Relaxed structures from a DFT study of the Σ5 (430)/(100)[001] asymmetric tilt grain boundary in CsCl-type NiAl

They can include metastable forms and reference structures, such as a clean host or a free molecule. Learned potentials proposed many of the starting structures, and made any amorphous part.

One form of the boundary (47 Al and 47 Ni atoms), relaxed in r2SCAN:
94
Lattice="2.8638 0 0 0 14.3188 0.0008 0 -0.4856 27.7077" pbc="T T T"
Ni 1.432 7.159 0
Al 0 9.166 0.302
Ni 1.432 11.179 0.605
Al 0 13.175 0.892
Ni 1.432 0.884 1.115
Al 0 2.871 1.413
Ni 1.432 4.863 1.711
Al 0 6.878 1.998
Ni 1.432 8.876 2.313
Al 0 10.886 2.609
Ni 1.432 12.871 2.925
Al 0 0.589 3.09
Ni 1.432 2.597 3.455
Al 0 4.592 3.683
Ni 1.432 6.594 4.011
Al 0 8.625 4.32
Ni 1.432 10.588 4.567
Ni 1.432 0.351 4.973
Al 0 12.602 4.995
Al 0 2.257 5.598
Ni 1.432 4.267 5.599
Al 0 6.251 6.025
Ni 1.432 8.314 6.229
Ni 0 10.697 6.626
Ni 0 14.178 6.887
Al 1.432 12.452 7.827
Al 1.432 4.15 8.02
Al 1.432 1.301 8.076
Al 1.432 9.66 8.241
Al 1.432 6.974 8.301
Ni 0 14.018 9.434
Ni 0 2.697 9.507
Ni 0 11.199 9.482
Ni 0 5.487 9.611
Ni 0 8.345 9.791
Al 1.432 1.161 10.882
Al 1.432 12.642 10.897
Al 1.432 4.031 10.994
Al 1.432 6.895 11.105
Al 1.432 9.851 11.057
Ni 0 14.066 12.311
Ni 0 2.539 12.353
Ni 0 11.305 12.433
Ni 0 5.425 12.47
Ni 0 8.412 12.503
Al 1.432 1.127 13.831
Al 1.432 3.948 13.829
Al 1.432 6.917 13.854
Al 1.432 9.887 13.878
Al 1.432 12.708 13.877
Ni 0 5.423 15.205
Ni 0 8.41 15.238
Ni 0 2.53 15.274
Ni 0 -0.231 15.397
Ni 0 11.296 15.355
Al 1.432 6.94 16.603
Al 1.432 3.983 16.651
Al 1.432 9.803 16.714
Al 1.432 1.193 16.811
Al 1.432 12.674 16.826
Ni 0 5.49 17.917
Ni 0 8.348 18.097
Ni 0 2.635 18.226
Ni 0 11.138 18.201
Ni 0 -0.184 18.274
Al 1.432 6.861 19.406
Al 1.432 4.174 19.467
Al 1.432 12.533 19.631
Al 1.432 9.685 19.688
Al 1.432 1.383 19.881
Ni 0 -0.343 20.821
Ni 0 3.138 21.081
Ni 1.432 5.521 21.479
Al 0 7.584 21.683
Ni 1.432 9.568 22.108
Al 0 11.578 22.109
Al 0 1.233 22.713
Ni 1.432 13.483 22.735
Ni 1.432 3.247 23.141
Al 0 5.21 23.388
Ni 1.432 7.241 23.697
Al 0 9.243 24.024
Ni 1.432 11.238 24.252
Al 0 13.246 24.618
Ni 1.432 0.964 24.783
Al 0 2.949 25.099
Ni 1.432 4.959 25.395
Al 0 6.957 25.71
Ni 1.432 8.972 25.997
Al 0 10.964 26.295
Ni 1.432 12.95 26.593
Al 0 0.66 26.816
Ni 1.432 2.656 27.103
Al 0 4.669 27.405

One form of the boundary (88 Al and 88 Ni atoms), relaxed in r2SCAN:
176
Lattice="5.7275 0 0 2.8638 14.3188 -0.0119 2.8638 3.7997 26.0514" pbc="T T T"
Al 1.432 7.159 0
Al 4.296 7.159 0
Ni 2.863 9.168 0.242
Ni 5.728 9.168 0.242
Al 4.296 11.173 0.506
Al 7.159 11.171 0.512
Ni 2.864 13.169 0.817
Ni 5.727 13.169 0.817
Al 1.432 0.86 1.173
Al 4.296 0.86 1.182
Ni 2.864 2.867 1.5
Ni 5.727 2.867 1.5
Al 1.432 4.872 1.768
Al 4.296 4.871 1.769
Ni 2.865 6.872 2.04
Ni 5.726 6.872 2.04
Al 4.296 8.88 2.245
Al 7.159 8.877 2.243
Ni 2.875 10.874 2.511
Ni 5.716 10.874 2.511
Al 4.296 12.901 2.793
Al 7.159 12.904 2.787
Ni 2.846 0.588 3.208
Ni 5.745 0.588 3.208
Al 1.432 2.584 3.49
Al 4.296 2.585 3.494
Ni 2.863 4.581 3.786
Ni 5.728 4.581 3.786
Al 4.296 6.583 4.076
Al 7.159 6.591 4.067
Ni 2.876 8.619 4.235
Ni 5.715 8.619 4.235
Al 7.159 10.599 4.497
Al 4.296 10.651 4.58
Ni 5.757 12.626 4.708
Ni 8.562 12.626 4.708
Al 7.159 14.643 5.187
Al 4.296 14.545 5.279
Ni 2.844 2.269 5.416
Ni 5.747 2.269 5.416
Al 1.432 4.443 5.824
Al 4.296 4.429 5.824
Al 4.296 8.29 6.222
Al 7.159 8.279 6.215
Ni 2.824 10.292 6.51
Ni 5.767 10.292 6.51
Al 7.159 12.337 6.626
Ni 4.296 12.319 6.676
Ni 2.864 6.305 7.073
Ni 5.727 6.305 7.073
Ni 5.788 14.476 7.24
Ni 8.531 14.476 7.24
Ni 2.858 3.434 7.5
Ni 5.733 3.434 7.5
Al 1.432 1.774 8.531
Al 4.296 1.795 8.561
Al 7.159 10.445 8.643
Al 4.296 10.511 8.566
Al 4.296 4.877 8.703
Al 7.159 4.878 8.708
Al 4.296 7.601 8.78
Al 7.159 7.591 8.785
Al 4.296 13.295 8.805
Al 7.159 13.359 8.949
Ni 2.862 3.291 10.09
Ni 5.729 3.291 10.09
Ni 2.865 6.203 10.225
Ni 5.727 6.203 10.225
Ni 2.872 9.082 10.168
Ni 5.719 9.082 10.168
Ni 5.729 11.864 10.241
Ni 8.59 11.864 10.241
Ni 5.699 14.803 10.157
Ni 8.62 14.803 10.157
Al 1.432 1.891 11.575
Al 4.296 1.882 11.563
Al 4.296 4.717 11.561
Al 7.159 4.719 11.565
Al 4.296 7.631 11.604
Al 7.159 7.634 11.603
Al 4.296 10.483 11.617
Al 7.159 10.479 11.62
Al 4.296 13.359 11.62
Al 7.159 13.366 11.641
Ni 2.866 3.3 12.985
Ni 5.725 3.3 12.985
Ni 2.863 6.165 13.004
Ni 5.728 6.165 13.004
Ni 2.864 9.048 13.027
Ni 5.728 9.048 13.027
Ni 5.727 11.932 13.051
Ni 8.592 11.932 13.051
Ni 5.73 14.797 13.07
Ni 8.589 14.797 13.07
Al 4.296 4.731 14.413
Al 7.159 4.738 14.434
Al 4.296 7.618 14.435
Al 7.159 7.614 14.438
Al 4.296 10.463 14.452
Al 7.159 10.465 14.45
Al 4.296 13.378 14.49
Al 7.159 13.38 14.494
Al 7.159 16.215 14.492
Al 10.023 16.206 14.48
Ni 2.865 6.233 15.813
Ni 5.726 6.233 15.813
Ni 5.728 11.894 15.829
Ni 8.59 11.894 15.829
Ni 2.835 3.294 15.897
Ni 5.756 3.294 15.897
Ni 5.736 9.015 15.887
Ni 8.583 9.015 15.887
Ni 5.726 14.806 15.964
Ni 8.593 14.806 15.964
Al 4.296 4.738 17.105
Al 7.159 4.802 17.249
Al 4.296 10.506 17.27
Al 7.159 10.496 17.274
Al 4.296 13.219 17.347
Al 4.296 7.652 17.412
Al 7.159 13.22 17.352
Al 7.159 7.586 17.489
Al 7.159 16.302 17.493
Al 10.023 16.322 17.523
Ni 5.722 14.663 18.554
Ni 8.597 14.663 18.554
Ni 2.924 3.621 18.814
Ni 5.667 3.621 18.814
Ni 5.728 11.792 18.982
Ni 8.591 11.792 18.982
Al 4.296 5.76 19.429
Ni 7.159 5.778 19.378
Ni 5.688 7.805 19.545
Ni 8.631 7.805 19.545
Al 4.296 9.818 19.84
Al 7.159 9.807 19.833
Al 7.159 13.668 20.231
Al 10.023 13.654 20.231
Ni 5.708 15.828 20.638
Ni 8.611 15.828 20.638
Al 7.159 3.552 20.776
Al 4.296 3.454 20.868
Ni 2.893 5.471 21.347
Ni 5.698 5.471 21.347
Al 7.159 7.446 21.475
Al 4.296 7.498 21.558
Ni 5.74 9.478 21.819
Ni 8.579 9.478 21.819
Al 4.296 11.506 21.988
Al 7.159 11.514 21.978
Ni 5.727 13.516 22.269
Ni 8.592 13.516 22.269
Al 7.159 15.512 22.561
Al 10.023 15.513 22.565
Ni 5.71 17.509 22.847
Ni 8.609 17.509 22.847
Al 4.296 5.193 23.268
Al 7.159 5.195 23.262
Ni 5.739 7.223 23.543
Ni 8.58 7.223 23.543
Al 4.296 9.22 23.811
Al 7.159 9.217 23.81
Ni 5.729 11.225 24.014
Ni 8.59 11.225 24.014
Al 7.159 13.226 24.286
Al 10.023 13.225 24.286
Ni 5.728 15.23 24.554
Ni 8.591 15.23 24.554
Al 7.159 17.237 24.873
Al 10.023 17.237 24.881
Ni 5.728 4.928 25.237
Ni 8.591 4.928 25.237
Al 4.296 6.925 25.542
Al 7.159 6.924 25.549
Ni 5.727 8.929 25.812
Ni 8.592 8.929 25.812

One form of the boundary (53 Al and 53 Ni atoms), relaxed in r2SCAN:
106
Lattice="2.8638 0 0 0 14.3188 -0.0039 0 -1.5766 31.1323" pbc="T T T"
Ni 1.432 0 0
Al 0 1.983 0.384
Ni 1.432 3.993 0.618
Al 0 6.016 0.844
Ni 1.432 8.032 1.151
Al 0 10.049 1.376
Ni 1.432 12.064 1.622
Al 0 14.045 2.039
Ni 1.432 1.706 2.459
Al 0 3.711 2.618
Ni 1.432 5.744 2.82
Al 0 7.739 3.126
Ni 1.432 9.739 3.37
Al 0 11.758 3.638
Ni 1.432 13.741 4.076
Al 0 1.411 4.525
Ni 1.432 3.435 4.619
Al 0 5.475 4.784
Ni 1.432 7.481 5.154
Al 0 9.456 5.342
Ni 1.432 11.422 5.608
Al 0 13.422 6.059
Ni 1.432 1.052 6.649
Al 0 3.256 6.649
Ni 1.432 5.276 6.652
Al 0 7.183 7.277
Ni 1.432 9.196 7.267
Al 0 11.136 7.674
Ni 0 13.583 8.454
Ni 0 1.933 8.586
Ni 0 4.903 8.606
Al 1.432 9.265 9.689
Al 1.432 3.443 9.847
Al 1.432 6.415 9.781
Al 1.432 0.588 9.91
Al 1.432 12.135 9.857
Ni 0 7.857 11.202
Ni 0 10.635 11.237
Ni 0 2.044 11.317
Ni 0 4.964 11.252
Ni 0 13.496 11.34
Al 1.432 0.629 12.745
Al 1.432 3.525 12.69
Al 1.432 6.401 12.658
Al 1.432 9.227 12.68
Al 1.432 12.054 12.721
Ni 0 2.1 14.123
Ni 0 4.971 14.084
Ni 0 7.797 14.102
Ni 0 10.626 14.135
Ni 0 13.504 14.152
Al 1.432 0.662 15.559
Al 1.432 3.538 15.551
Al 1.432 6.367 15.566
Al 1.432 9.196 15.581
Al 1.432 12.071 15.573
Ni 0 -0.77 16.98
Ni 0 2.108 16.997
Ni 0 4.937 17.03
Ni 0 7.763 17.048
Ni 0 10.634 17.009
Al 1.432 0.679 18.411
Al 1.432 9.209 18.442
Al 1.432 12.104 18.387
Al 1.432 3.506 18.452
Al 1.432 6.333 18.474
Ni 0 -0.762 19.792
Ni 0 10.689 19.815
Ni 0 2.099 19.894
Ni 0 4.877 19.929
Ni 0 7.77 19.879
Al 1.432 12.146 21.222
Al 1.432 0.599 21.275
Al 1.432 9.29 21.285
Al 1.432 3.468 21.443
Al 1.432 6.319 21.351
Ni 0 7.831 22.526
Ni 0 10.801 22.546
Ni 0 -0.849 22.678
Al 0 1.598 23.458
Ni 1.432 3.538 23.865
Al 0 5.551 23.855
Ni 1.432 7.457 24.48
Al 0 9.478 24.483
Ni 1.432 11.682 24.483
Al 0 -0.688 25.073
Ni 1.432 1.312 25.524
Al 0 3.278 25.79
Ni 1.432 5.252 25.978
Al 0 7.259 26.348
Ni 1.432 9.299 26.512
Al 0 11.323 26.607
Ni 1.432 -1.007 27.056
Al 0 0.976 27.494
Ni 1.432 2.994 27.762
Al 0 4.995 28.006
Ni 1.432 6.99 28.312
Al 0 9.023 28.514
Ni 1.432 11.028 28.673
Al 0 -1.311 29.092
Ni 1.432 0.67 29.51
Al 0 2.684 29.756
Ni 1.432 4.702 29.981
Al 0 6.718 30.288
Ni 1.432 8.741 30.514
Al 0 10.751 30.748

One form of the boundary (45 Al and 45 Ni atoms), relaxed in r2SCAN:
90
Lattice="2.8638 0 0 0 14.3188 -0.0001 0 0.6811 26.6193" pbc="T T T"
Al 0 0 0
Ni 1.432 2.015 0.213
Al 0 4.021 0.475
Ni 1.432 6.013 0.797
Al 0 8.013 1.203
Ni 1.432 10.017 1.536
Al 0 12.011 1.802
Ni 1.432 14.019 2.013
Al 0 1.713 2.223
Ni 1.432 3.717 2.463
Al 0 5.744 2.791
Ni 1.432 7.736 3.249
Al 0 9.742 3.532
Ni 1.432 11.726 3.846
Al 0 13.729 4.019
Ni 1.432 1.436 4.232
Al 0 3.451 4.455
Ni 1.432 5.47 4.755
Al 0 7.511 5.268
Ni 1.432 9.478 5.468
Al 0 11.637 5.946
Al 0 0.961 6.227
Ni 1.432 3.285 6.384
Al 0 5.223 6.685
Ni 1.432 7.305 7.348
Ni 1.432 13.301 7.373
Ni 1.432 10.498 7.625
Ni 1.432 1.597 8.004
Al 0 8.894 8.775
Al 0 3.343 8.851
Al 0 11.848 8.96
Al 0 6.14 9.09
Al 0 14.499 9.139
Ni 1.432 10.32 10.335
Ni 1.432 7.582 10.398
Ni 1.432 1.81 10.496
Ni 1.432 4.658 10.462
Ni 1.432 13.133 10.567
Al 0 8.938 11.846
Al 0 0.334 11.911
Al 0 3.245 11.868
Al 0 6.119 11.86
Al 0 11.706 11.896
Ni 1.432 1.819 13.279
Ni 1.432 4.698 13.281
Ni 1.432 7.5 13.31
Ni 1.432 10.302 13.338
Ni 1.432 13.18 13.34
Al 0 3.293 14.724
Al 0 14.666 14.709
Al 0 6.062 14.773
Al 0 8.881 14.76
Al 0 11.755 14.751
Ni 1.432 1.866 16.052
Ni 1.432 13.189 16.123
Ni 1.432 7.417 16.222
Ni 1.432 10.342 16.157
Ni 1.432 4.68 16.284
Al 0 0.501 17.48
Al 0 8.859 17.529
Al 0 3.152 17.659
Al 0 6.106 17.844
Al 0 11.657 17.768
Ni 1.432 13.402 18.616
Ni 1.432 4.501 18.994
Ni 1.432 1.698 19.247
Ni 1.432 7.694 19.272
Al 0 9.777 19.934
Ni 1.432 11.714 20.235
Al 0 14.039 20.392
Al 0 3.363 20.674
Ni 1.432 5.522 21.151
Al 0 7.489 21.351
Ni 1.432 9.53 21.864
Al 0 11.549 22.164
Ni 1.432 13.564 22.388
Al 0 1.27 22.6
Ni 1.432 3.274 22.773
Al 0 5.257 23.087
Ni 1.432 7.264 23.37
Al 0 9.256 23.828
Ni 1.432 11.283 24.157
Al 0 13.287 24.396
Ni 1.432 0.98 24.607
Al 0 2.988 24.818
Ni 1.432 4.983 25.084
Al 0 6.987 25.416
Ni 1.432 8.987 25.823
Al 0 10.978 26.145
Ni 1.432 12.985 26.406
